Relaxed surfaces of Ga4Bi3As (P-43m)

Miller indices refer to the conventional cell with roughly a = 6.3 Å. A slab's termination, or an adsorbate's site, needn't be the most stable one. Unless it was free, the lattice is the bulk crystal's, which may come from another functional.

A (110) slab (2 As, 6 Bi and 8 Ga atoms), relaxed in RPBE with the first 8 atoms held:
16
Lattice="6.3513 0 0 0 8.9821 0 0 0 21.314" pbc="T T F"
Bi 0 0 9.593
Ga 4.846 2.363 9.593
As 0 4.491 9.593
Ga 4.846 6.619 9.593
Ga 1.505 4.491 11.721
Bi 3.176 2.246 11.838
Bi 3.176 6.737 11.838
Ga 1.505 0 11.956
Bi 3.438 2.344 7.105
Bi 3.438 6.638 7.105
Ga 2.193 0 7.897
Ga 1.945 4.491 8.005
Ga 5.347 2.156 13.585
Ga 5.347 6.826 13.585
As 0.204 0 14.132
Bi 0.381 4.491 14.328

A (110) slab (2 As, 6 Bi and 8 Ga atoms), relaxed in RPBE with the first 8 atoms held:
16
Lattice="6.3513 0 0 0 8.9821 0 0 0 21.314" pbc="T T F"
Bi 0.381 4.491 5.736
As 0.204 0 5.932
Ga 5.347 2.156 6.479
Ga 5.347 6.826 6.479
Ga 1.505 0 8.108
Bi 3.176 2.246 8.226
Bi 3.176 6.737 8.226
Ga 1.505 4.491 8.343
As 6.305 4.491 10.394
Bi 0.017 0 10.483
Ga 4.791 2.371 10.577
Ga 4.791 6.611 10.577
Ga 1.854 4.491 12.039
Ga 2.174 0 12.208
Bi 3.363 2.375 13.026
Bi 3.363 6.607 13.026

A (110) slab with N added as an adsorbate (2 As, 6 Bi, 8 Ga and 1 N atoms), relaxed in RPBE with the first 8 atoms held:
17
Lattice="6.3513 0 0 0 8.9821 0 0 0 21.314" pbc="T T F"
Bi 3.438 2.344 5.855
Bi 3.438 6.638 5.855
Ga 2.193 0 6.647
Ga 1.945 4.491 6.755
Bi 0 0 8.343
Ga 4.846 2.363 8.343
As 0 4.491 8.343
Ga 4.846 6.619 8.343
Bi 3.221 2.301 10.603
Ga 1.342 4.458 10.555
Bi 3.232 6.682 10.729
Ga 1.595 8.969 10.695
Ga 5.581 2.227 12.029
N 0.178 3.879 11.964
Ga 5.314 7.182 12.646
As 0.363 0.233 12.92
Bi 6.229 4.856 13.885

A (110) slab with N added as an adsorbate (2 As, 6 Bi, 8 Ga and 1 N atoms), relaxed in RPBE with the first 8 atoms held:
17
Lattice="6.3513 0 0 0 8.9821 0 0 0 21.314" pbc="T T F"
Bi 3.438 2.344 5.855
Bi 3.438 6.638 5.855
Ga 2.193 0 6.647
Ga 1.945 4.491 6.755
Bi 0 0 8.343
Ga 4.846 2.363 8.343
As 0 4.491 8.343
Ga 4.846 6.619 8.343
Ga 1.411 4.488 10.54
Bi 3.243 2.305 10.61
Ga 1.537 0.069 10.69
Bi 3.162 6.697 10.656
N 0.264 0.57 12.063
Ga 5.443 2.133 12.339
Ga 5.123 6.495 12.683
Bi 0.456 4.364 13.21
As 5.854 8.793 13.575

A (110) slab (2 As, 6 Bi and 8 Ga atoms), relaxed in RPBE with the first 8 atoms held:
16
Lattice="6.3513 0 0 0 8.9821 0 0 0 21.314" pbc="T T F"
Bi 3.438 2.344 5.855
Bi 3.438 6.638 5.855
Ga 2.193 0 6.647
Ga 1.945 4.491 6.755
Bi 0 0 8.343
Ga 4.846 2.363 8.343
As 0 4.491 8.343
Ga 4.846 6.619 8.343
Ga 1.41 4.479 10.526
Bi 3.166 2.269 10.606
Bi 3.148 6.714 10.598
Ga 1.491 0.008 10.717
Ga 5.301 6.855 12.346
Ga 5.308 2.172 12.378
As 0.176 0.014 12.893
Bi 0.322 4.519 13.129

A (110) slab with Bi2Ga2 beyond the crystal's formula (3 As, 11 Bi and 14 Ga atoms), relaxed in r2SCAN+rVV10:
28
Lattice="6.1492 0 0 0 8.6963 0 0 0 27.7345" pbc="T T F"
Bi 3.162 2.309 7.003
Bi 3.162 6.388 7.003
Ga 2.034 0 7.855
Ga 1.687 4.348 8.001
Ga 4.561 2.306 9.376
Ga 4.561 6.39 9.376
Bi 6.056 0 9.519
As 6.018 4.348 9.634
Bi 3.008 2.145 11.646
Ga 1.41 4.348 11.633
Bi 3.008 6.551 11.646
Ga 1.335 0 11.829
As 6.045 0 13.867
Ga 4.588 2.053 13.867
Bi 6.052 4.348 13.867
Ga 4.588 6.644 13.867
Ga 1.335 0 15.905
Bi 3.008 2.145 16.089
Ga 1.41 4.348 16.101
Bi 3.008 6.551 16.089
As 6.018 4.348 18.1
Bi 6.056 0 18.216
Ga 4.561 2.306 18.358
Ga 4.561 6.39 18.358
Ga 1.687 4.348 19.734
Ga 2.034 0 19.879
Bi 3.162 2.309 20.732
Bi 3.162 6.388 20.732

A (110) slab with Bi4 beyond the crystal's formula (3 As, 13 Bi and 12 Ga atoms), relaxed in r2SCAN+rVV10:
28
Lattice="6.1492 0 0 0 8.6963 0 0 0 31.8525" pbc="T T F"
Bi 5.067 0 7.64
Bi 3.271 1.57 9.476
Bi 3.271 7.126 9.476
Ga 0.886 0 9.584
Bi 0.358 4.348 11.228
Ga 4.89 2.139 11.686
Ga 4.89 6.558 11.686
As 0.036 0 11.883
Ga 1.71 0 13.716
Bi 3.145 2.278 13.76
Ga 1.353 4.348 13.777
Bi 3.145 6.418 13.76
Bi 0.122 0 15.926
Ga 4.783 2.299 15.926
As 0.058 4.348 15.926
Ga 4.783 6.397 15.926
Ga 1.71 0 18.137
Bi 3.145 2.278 18.093
Ga 1.353 4.348 18.075
Bi 3.145 6.418 18.093
As 0.036 0 19.969
Ga 4.89 2.139 20.166
Ga 4.89 6.558 20.166
Bi 0.358 4.348 20.625
Ga 0.886 0 22.268
Bi 3.271 1.57 22.376
Bi 3.271 7.126 22.376
Bi 5.067 0 24.213

A (110) slab with Bi6Ga4 beyond the crystal's formula (4 As, 18 Bi and 20 Ga atoms), relaxed in r2SCAN+rVV10:
42
Lattice="6.1492 0 0 0 17.3925 0 0 0 27.5044" pbc="T T F"
Bi 5.04 17.143 7.835
Bi 3.275 6.783 8.908
Bi 3.347 10.631 9.027
Bi 3.061 1.803 9.222
Bi 3.045 15.506 9.484
Ga 0.954 17.368 9.664
Ga 2.263 4.428 9.808
Ga 2.193 12.901 9.867
Ga 1.753 8.699 10.034
Bi 6.078 4.256 11.28
Ga 4.669 6.663 11.297
Ga 4.673 10.765 11.459
Bi 6.143 13.132 11.497
Ga 4.526 1.932 11.552
As 6.102 8.71 11.666
Ga 4.567 15.43 11.766
As 6.052 17.388 11.882
Bi 3.033 6.513 13.514
Ga 1.353 4.348 13.609
Ga 1.443 8.709 13.689
Bi 2.965 2.174 13.752
Bi 3.125 10.87 13.752
Ga 1.443 13.031 13.816
Ga 1.353 0 13.895
Bi 3.033 15.228 13.99
As 6.052 4.353 15.622
Ga 4.567 6.311 15.738
As 6.102 13.031 15.839
Ga 4.526 2.416 15.953
Bi 6.143 8.609 16.007
Ga 4.673 10.976 16.045
Bi 6.078 0.092 16.224
Ga 4.669 15.077 16.208
Ga 1.753 13.042 17.47
Ga 2.193 8.839 17.637
Ga 2.263 17.313 17.696
Ga 0.954 4.373 17.84
Bi 3.045 6.235 18.02
Bi 3.061 2.545 18.283
Bi 3.347 11.11 18.477
Bi 3.275 14.957 18.597
Bi 5.04 4.598 19.67

A (110) slab with Bi6Ga6 beyond the crystal's formula (4 As, 18 Bi and 22 Ga atoms), relaxed in r2SCAN+rVV10:
44
Lattice="10.6507 0 0 3.5502 10.0416 0 0 0 27.5044" pbc="T T F"
Bi 10.768 1.185 7.622
Ga 2.749 1.56 8.172
Bi 7.249 1.215 9.015
Bi 3.87 6.558 8.982
Bi 7.061 8.589 9.072
Bi 10.485 3.733 9.349
Ga 4.37 9.271 9.556
Ga 4.629 1.02 9.653
Ga 12.014 6.071 9.782
Ga 7.845 3.595 10.075
Ga 8.115 0.167 11.435
Ga 4.419 5.268 11.401
Bi 3.469 2.648 11.533
Ga 7.762 7.543 11.471
Bi 10.55 7.641 11.479
Ga 11.375 2.485 11.633
As 10.603 0.127 11.682
As 6.94 5.159 11.702
Bi 7.043 1.299 13.727
Ga 7.792 3.917 13.717
Ga 4.291 8.961 13.695
Ga 4.322 1.452 13.809
Bi 10.523 3.946 13.752
Bi 3.528 6.344 13.777
Ga 11.461 6.512 13.788
Bi 7.029 8.888 13.752
As 3.446 2.598 15.822
As 10.574 7.729 15.802
Ga 0.966 2.656 15.872
Bi 10.548 0.122 15.972
Bi 7.031 5.153 16.026
Ga 8.052 7.748 16.033
Ga 7.761 0.101 16.104
Ga 4.238 4.957 16.069
Ga 11.747 6.354 17.43
Ga 8.022 3.249 17.722
Ga 4.004 1.481 17.948
Ga 4.596 8.528 17.852
Bi 10.737 3.911 18.155
Bi 7.299 8.758 18.432
Bi 6.728 1.048 18.523
Bi 3.538 6.123 18.49
Ga 1.164 0.439 19.332
Bi 2.394 2.795 19.883

A (110) slab with Bi4Ga6 beyond the crystal's formula (4 As, 16 Bi and 22 Ga atoms), relaxed in r2SCAN+rVV10:
42
Lattice="6.1492 0 0 0 17.3925 0 0 0 27.5044" pbc="T T F"
Ga 0.142 2.367 8.941
Bi 3.016 6.656 9.007
Bi 3.282 1.997 9.107
Bi 3.088 10.775 9.073
Bi 2.997 15.471 9.065
Ga 1.819 4.302 9.641
Ga 1.27 0.081 9.779
Ga 1.924 13.1 9.872
Ga 1.584 8.731 10.023
Ga 4.439 6.66 11.374
Ga 4.442 10.751 11.473
Bi 5.935 13.076 11.526
Ga 4.401 15.38 11.452
Ga 4.485 2.044 11.594
Bi 5.999 4.361 11.567
As 5.905 8.703 11.642
As 5.909 17.375 11.739
Bi 2.963 6.567 13.711
Ga 1.236 8.687 13.674
Ga 1.318 17.308 13.662
Bi 2.836 2.174 13.752
Ga 1.318 4.432 13.842
Bi 2.89 10.87 13.752
Ga 1.236 13.053 13.831
Bi 2.963 15.173 13.793
As 5.909 4.366 15.765
Ga 4.485 2.304 15.911
As 5.905 13.037 15.862
Bi 5.999 17.38 15.938
Bi 5.935 8.664 15.978
Ga 4.442 10.99 16.031
Ga 4.401 6.36 16.052
Ga 4.439 15.081 16.13
Ga 1.584 13.01 17.481
Ga 1.924 8.641 17.632
Ga 1.27 4.267 17.725
Ga 1.819 0.046 17.863
Bi 3.282 2.351 18.397
Bi 2.997 6.269 18.439
Bi 3.088 10.966 18.432
Bi 3.016 15.085 18.498
Ga 0.142 1.981 18.564

A (110) slab with Bi4Ga6 beyond the crystal's formula (4 As, 16 Bi and 22 Ga atoms), relaxed in r2SCAN+rVV10:
42
Lattice="8.6963 0 0 0 12.2984 0 0 0 27.5044" pbc="T T F"
Ga 6.387 6.012 8.849
Bi 1.986 3.176 8.966
Bi 6.674 2.857 9.149
Bi 2.039 9.211 9.064
Bi 6.648 9.27 9.089
Ga 4.384 4.337 9.597
Ga 8.608 4.784 9.752
Ga 4.32 10.384 9.918
Ga 0.031 10.711 10.084
Ga 2.022 1.789 11.37
Ga 2.054 7.828 11.443
Bi 4.314 0.231 11.543
Bi 4.38 6.302 11.528
Ga 6.675 7.868 11.502
Ga 6.66 1.664 11.578
As 0.005 6.378 11.65
As 0.028 0.242 11.696
Bi 2.215 3.249 13.688
Ga 0.049 4.881 13.652
Bi 2.186 9.375 13.733
Ga 0.011 11.031 13.699
Bi 6.563 3.249 13.817
Bi 6.534 9.375 13.771
Ga 4.359 11.031 13.806
Ga 4.397 4.881 13.853
As 4.376 0.242 15.808
Ga 2.311 1.664 15.927
As 4.353 6.378 15.854
Bi 8.662 0.231 15.961
Bi 0.032 6.302 15.977
Ga 2.326 7.868 16.003
Ga 6.37 1.789 16.135
Ga 6.403 7.828 16.062
Ga 4.379 10.711 17.42
Ga 8.668 10.384 17.586
Ga 4.26 4.784 17.752
Ga 0.036 4.337 17.907
Bi 2.326 2.857 18.356
Bi 6.387 9.211 18.441
Bi 2.3 9.27 18.416
Bi 6.334 3.176 18.538
Ga 2.039 6.012 18.655

A (110) slab with O added as an adsorbate (2 As, 6 Bi, 8 Ga and 1 O atoms), relaxed in RPBE with the first 8 atoms held:
17
Lattice="6.3513 0 0 0 8.9821 0 0 0 21.314" pbc="T T F"
Bi 3.438 2.344 5.855
Bi 3.438 6.638 5.855
Ga 2.193 0 6.647
Ga 1.945 4.491 6.755
Bi 0 0 8.343
Ga 4.846 2.363 8.343
As 0 4.491 8.343
Ga 4.846 6.619 8.343
Bi 3.126 2.31 10.535
Ga 1.356 4.555 10.588
Ga 1.537 0.011 10.669
Bi 3.213 6.732 10.652
Ga 5.416 6.996 12.349
Ga 5.069 1.954 12.46
As 0.299 0.097 12.892
Bi 0.478 4.783 13.293
O 5.189 3.444 13.51

A (110) slab with O added as an adsorbate (2 As, 6 Bi, 8 Ga and 1 O atoms), relaxed in RPBE with the first 8 atoms held:
17
Lattice="6.3513 0 0 0 8.9821 0 0 0 21.314" pbc="T T F"
Bi 3.438 2.344 5.855
Bi 3.438 6.638 5.855
Ga 2.193 0 6.647
Ga 1.945 4.491 6.755
Bi 0 0 8.343
Ga 4.846 2.363 8.343
As 0 4.491 8.343
Ga 4.846 6.619 8.343
Bi 3.018 2.237 10.465
Ga 1.416 4.503 10.485
Bi 3.264 6.642 10.649
Ga 1.484 8.82 10.765
Ga 4.959 2.489 12.368
Ga 5.49 6.535 12.358
O 5.126 0.704 12.846
As 0.273 8.669 13.026
Bi 0.483 4.297 13.171

A (110) slab with CO added as an adsorbate (2 As, 6 Bi, 1 C, 8 Ga and 1 O atoms), relaxed in RPBE with the first 8 atoms held:
18
Lattice="6.3513 0 0 0 8.9821 0 0 0 21.314" pbc="T T F"
Bi 0.381 4.491 5.736
As 0.204 0 5.932
Ga 5.347 2.156 6.479
Ga 5.347 6.826 6.479
Ga 1.505 0 8.108
Bi 3.176 2.246 8.226
Bi 3.176 6.737 8.226
Ga 1.505 4.491 8.343
Bi 6.341 0.004 10.449
As 6.303 4.494 10.389
Ga 4.785 2.385 10.581
Ga 4.787 6.604 10.582
Ga 1.849 4.495 12.027
Ga 2.067 0.006 12.296
Bi 3.364 2.392 13.019
Bi 3.361 6.601 13.018
C 0.865 0.007 14.091
O 0.299 0.008 15.092

A (110) slab with CO added as an adsorbate (2 As, 6 Bi, 1 C, 8 Ga and 1 O atoms), relaxed in RPBE with the first 8 atoms held:
18
Lattice="6.3513 0 0 0 8.9821 0 0 0 21.314" pbc="T T F"
Bi 3.438 2.344 5.855
Bi 3.438 6.638 5.855
Ga 2.193 0 6.647
Ga 1.945 4.491 6.755
Bi 0 0 8.343
Ga 4.846 2.363 8.343
As 0 4.491 8.343
Ga 4.846 6.619 8.343
Ga 1.411 4.499 10.533
Bi 3.156 2.264 10.577
Bi 3.163 6.714 10.604
Ga 1.494 8.974 10.718
Ga 5.311 6.821 12.368
Ga 5.218 2.113 12.459
As 0.199 8.958 12.897
Bi 0.321 4.478 13.124
C 4.065 2.061 14.364
O 3.568 2.148 15.393
